Relaxed structures: P63/mmc Mg(0001) on R-3m BaTiF6(11-20)

14 cells of Mg(0001) on 4 of BaTiF6(11-20), with [1-210] along [1-102]; the film is strained by +2.9% and −1.2% in the plane and −0.4% along its normal. The learned potential PET-MAD placed the film on the substrate, for up to three pairs of terminations. DFT then relaxed up to 6 Å on each side of the interface, with the rest of the substrate held and the rest of the film rigid, and the same atoms of each slab alone.

The interface (Ba20F120Mg70Ti20), relaxed in r2SCAN+rVV10:
230
Lattice="-1.3435 6.2508 0 -18.1334 -6.2508 0 0 0 43.2" pbc="T T F"
F -17.525 -3.911 6.648
F -12.656 -3.911 6.648
F -15.22 -2.344 6.64
F -10.35 -2.344 6.64
F -9.13 2.34 6.648
F -4.261 2.34 6.648
F -6.825 3.907 6.64
F -1.955 3.907 6.64
F -15.505 -4.809 7.847
Ti -16.368 -3.126 7.835
Ti -11.499 -3.126 7.835
F -11.979 1.442 7.847
F -7.11 1.442 7.847
F -2.24 1.442 7.847
Ti -7.973 3.125 7.835
Ti -3.104 3.125 7.835
F -17.234 -1.443 7.853
F -12.365 -1.443 7.853
F -7.496 -1.443 7.853
F -3.97 4.808 7.853
Ba -18.131 -6.25 8.05
Ba -14.606 0.001 8.05
Ba -9.737 0.001 8.05
Ba -4.867 0.001 8.05
F -17.517 -3.759 9.216
F -12.647 -3.759 9.216
F -15.214 -2.49 9.209
F -10.345 -2.49 9.209
F -9.122 2.492 9.216
F -4.253 2.492 9.216
F -6.819 3.761 9.209
F -1.95 3.761 9.209
F -18.24 -0.618 10.356
F -13.371 -0.618 10.356
F -8.502 -0.618 10.356
F -3.632 -0.618 10.356
F -15.848 0.617 10.353
F -10.978 0.617 10.353
F -6.109 0.617 10.353
F -1.24 0.617 10.353
F -16.444 -4.532 11.643
Ba -13.936 -3.125 11.643
Ba -9.067 -3.125 11.643
F -16.297 -1.719 11.643
F -11.428 -1.719 11.643
F -6.558 -1.719 11.643
Ti -17.042 0 11.643
Ti -12.173 0 11.643
Ti -7.304 0 11.643
Ti -2.435 0 11.643
F -12.919 1.719 11.643
F -8.049 1.719 11.643
F -3.18 1.719 11.643
Ba -5.541 3.125 11.643
Ba -0.672 3.125 11.643
F -3.033 4.532 11.643
F -18.249 -0.618 12.937
F -13.379 -0.618 12.937
F -8.51 -0.618 12.937
F -3.641 -0.618 12.937
F -15.836 0.618 12.937
F -10.967 0.618 12.937
F -6.098 0.618 12.937
F -1.228 0.618 12.937
F -17.577 -3.744 14.023
F -12.707 -3.744 14.023
F -15.164 -2.507 14.023
F -10.295 -2.507 14.023
F -9.182 2.507 14.023
F -4.313 2.507 14.023
F -6.769 3.744 14.023
F -1.9 3.744 14.023
F -15.625 -4.844 15.316
Ti -16.371 -3.125 15.316
Ti -11.501 -3.125 15.316
F -17.116 -1.406 15.316
F -12.247 -1.406 15.316
F -7.378 -1.406 15.316
Ba -14.608 0 15.316
Ba -9.739 0 15.316
Ba -4.869 0 15.316
Ba 0 0 15.316
F -12.099 1.406 15.316
F -7.23 1.406 15.316
F -2.361 1.406 15.316
Ti -7.976 3.125 15.316
Ti -3.106 3.125 15.316
F -3.852 4.844 15.316
F -17.577 -3.744 16.61
F -12.707 -3.744 16.61
F -15.164 -2.507 16.61
F -10.295 -2.507 16.61
F -9.182 2.507 16.61
F -4.313 2.507 16.61
F -6.769 3.744 16.61
F -1.9 3.744 16.61
F -18.249 -0.618 17.695
F -13.379 -0.618 17.695
F -8.51 -0.618 17.695
F -3.641 -0.618 17.695
F -15.836 0.618 17.695
F -10.967 0.618 17.695
F -6.098 0.618 17.695
F -1.228 0.618 17.695
F -16.476 -4.558 19.05
Ba -13.931 -3.134 18.983
F -16.253 -1.722 19.031
F -11.406 -1.712 19.032
F -6.531 -1.719 19.003
Ti -17.034 -0.013 18.965
Ti -12.178 -0.001 18.97
Ti -7.297 -0.008 18.97
Ti -2.429 -0.016 18.966
F -12.94 1.715 19.019
Ba -10.416 3.122 18.971
Ba -5.539 3.114 18.957
Ba -0.671 3.112 18.971
F -2.99 4.529 19.004
F -8.075 1.702 19.062
F -3.236 1.684 19.089
F -18.214 -0.709 20.297
F -13.387 -0.667 20.286
F -8.482 -0.684 20.299
F -3.582 -0.723 20.319
F -6.084 0.649 20.297
F -15.843 0.655 20.291
F -10.997 0.66 20.314
F -1.247 0.652 20.302
F -6.759 3.721 21.373
F -17.653 -3.794 21.493
F -12.669 -3.832 21.489
F -10.288 -2.445 21.482
F -1.958 3.727 21.487
F -15.18 -2.542 21.604
F -9.236 2.503 21.566
F -4.385 2.481 21.843
Ba -4.824 -0.052 22.482
Ba -14.644 -0.028 22.496
Ba -9.706 -0.012 22.483
Ba -1.337 6.201 22.456
Ti -7.912 3.137 22.72
F -15.622 -4.966 22.775
Ti -16.439 -3.249 22.803
Ti -11.499 -3.098 22.754
F -12.375 -1.418 22.779
F -7.233 -1.335 22.81
F -7.275 1.362 22.874
Ti -3.006 3.162 22.924
F -17.224 -1.535 22.955
F -2.296 1.424 23.035
F -11.928 1.518 22.954
F -3.815 4.874 23.033
F -6.491 3.651 23.997
F -12.692 -3.787 24.147
F -17.632 -4.129 24.166
F -10.401 -2.229 24.165
F -1.637 3.923 24.163
F -15.352 -2.719 24.307
F -8.983 2.839 24.309
F -4.013 2.664 24.641
Mg -5.797 3.016 25.754
Mg -18.051 -4.954 26.043
Mg -18.88 -1.856 25.974
Mg -12.8 -3.882 26.12
Mg -7.54 -2.555 26.122
Mg -10.5 -1.631 26.083
Mg -15.724 -2.776 26.242
Mg -8.187 0.525 26.339
Mg -2.961 2.084 26.306
Mg -13.468 -0.63 26.448
Mg -5.285 -0.197 26.449
Mg -16.477 0.232 26.375
Mg -11.164 1.399 26.391
Mg -3.626 5.418 26.374
Mg -17.553 -3.318 28.706
Mg -7.598 2.387 28.71
Mg -14.559 -4.24 28.817
Mg -9.253 -2.96 28.773
Mg -12.236 -2.066 28.803
Mg -18.25 -0.208 28.821
Mg -2.367 3.835 28.779
Mg -5.338 4.607 28.81
Mg -15.252 -1.129 28.908
Mg -6.979 -0.766 28.903
Mg -9.948 0.139 28.895
Mg -1.684 0.721 28.893
Mg -12.931 1.093 28.905
Mg -4.652 1.529 28.851
Mg -18.069 -5.106 31.421
Mg -12.792 -3.767 31.421
Mg -15.766 -2.874 31.421
Mg -7.515 -2.427 31.421
Mg -18.741 -1.981 31.421
Mg -10.489 -1.534 31.421
Mg -13.464 -0.641 31.421
Mg -5.213 -0.195 31.421
Mg -16.438 0.252 31.421
Mg -8.187 0.698 31.421
Mg -11.161 1.591 31.421
Mg -2.91 2.038 31.421
Mg -5.884 2.931 31.421
Mg -3.582 5.163 31.421
Mg -14.559 -4.265 34.006
Mg -17.533 -3.372 34.006
Mg -9.282 -2.926 34.006
Mg -12.256 -2.033 34.006
Mg -15.23 -1.14 34.006
Mg -6.979 -0.693 34.006
Mg -18.205 -0.247 34.006
Mg -9.953 0.2 34.006
Mg -1.702 0.646 34.006
Mg -12.928 1.093 34.006
Mg -4.677 1.539 34.006
Mg -7.651 2.432 34.006
Mg -2.374 3.772 34.006
Mg -5.348 4.665 34.006
Mg -18.069 -5.108 36.61
Mg -12.792 -3.768 36.61
Mg -15.766 -2.876 36.61
Mg -7.515 -2.429 36.61
Mg -18.74 -1.982 36.61
Mg -10.489 -1.536 36.61
Mg -13.463 -0.643 36.61
Mg -5.212 -0.197 36.61
Mg -16.438 0.25 36.61
Mg -8.187 0.696 36.61
Mg -11.161 1.589 36.61
Mg -2.909 2.036 36.61
Mg -5.884 2.929 36.61
Mg -3.581 5.161 36.61

The strained slab of P63/mmc Mg(0001) alone (Mg70), relaxed in r2SCAN+rVV10:
70
Lattice="-1.3435 6.2508 0 -18.1334 -6.2508 0 0 0 24" pbc="T T F"
Mg -18.08 -5.123 6.817
Mg -12.801 -3.785 6.814
Mg -15.777 -2.891 6.815
Mg -7.527 -2.445 6.814
Mg -18.753 -1.999 6.815
Mg -10.501 -1.553 6.814
Mg -13.474 -0.66 6.815
Mg -5.223 -0.211 6.816
Mg -16.45 0.234 6.814
Mg -8.198 0.68 6.817
Mg -11.171 1.573 6.815
Mg -2.92 2.024 6.812
Mg -5.897 2.915 6.812
Mg -3.594 5.147 6.814
Mg -14.572 -4.288 9.418
Mg -17.545 -3.394 9.419
Mg -9.295 -2.949 9.418
Mg -12.27 -2.055 9.416
Mg -15.244 -1.162 9.421
Mg -6.99 -0.718 9.419
Mg -18.219 -0.269 9.418
Mg -9.968 0.175 9.419
Mg -1.714 0.624 9.419
Mg -12.942 1.07 9.418
Mg -4.689 1.514 9.419
Mg -7.663 2.408 9.418
Mg -2.386 3.744 9.418
Mg -5.358 4.64 9.419
Mg -18.081 -5.12 11.999
Mg -12.804 -3.781 11.999
Mg -15.779 -2.888 11.999
Mg -7.527 -2.442 11.999
Mg -18.753 -1.995 11.999
Mg -10.502 -1.549 11.999
Mg -13.476 -0.656 11.999
Mg -5.225 -0.209 11.999
Mg -16.45 0.237 11.999
Mg -8.199 0.684 11.999
Mg -11.173 1.577 11.999
Mg -2.922 2.023 11.999
Mg -5.896 2.916 11.999
Mg -3.594 5.149 11.999
Mg -14.571 -4.279 14.584
Mg -17.545 -3.386 14.584
Mg -9.294 -2.94 14.584
Mg -12.268 -2.047 14.584
Mg -15.243 -1.154 14.584
Mg -6.991 -0.708 14.584
Mg -18.217 -0.261 14.584
Mg -9.966 0.185 14.584
Mg -1.714 0.632 14.584
Mg -12.94 1.078 14.584
Mg -4.689 1.525 14.584
Mg -7.663 2.418 14.584
Mg -2.386 3.757 14.584
Mg -5.36 4.65 14.584
Mg -18.081 -5.122 17.188
Mg -12.804 -3.783 17.188
Mg -15.778 -2.89 17.188
Mg -7.527 -2.443 17.188
Mg -18.753 -1.997 17.188
Mg -10.501 -1.55 17.188
Mg -13.476 -0.657 17.188
Mg -5.224 -0.211 17.188
Mg -16.45 0.236 17.188
Mg -8.199 0.682 17.188
Mg -11.173 1.575 17.188
Mg -2.922 2.022 17.188
Mg -5.896 2.914 17.188
Mg -3.594 5.147 17.188
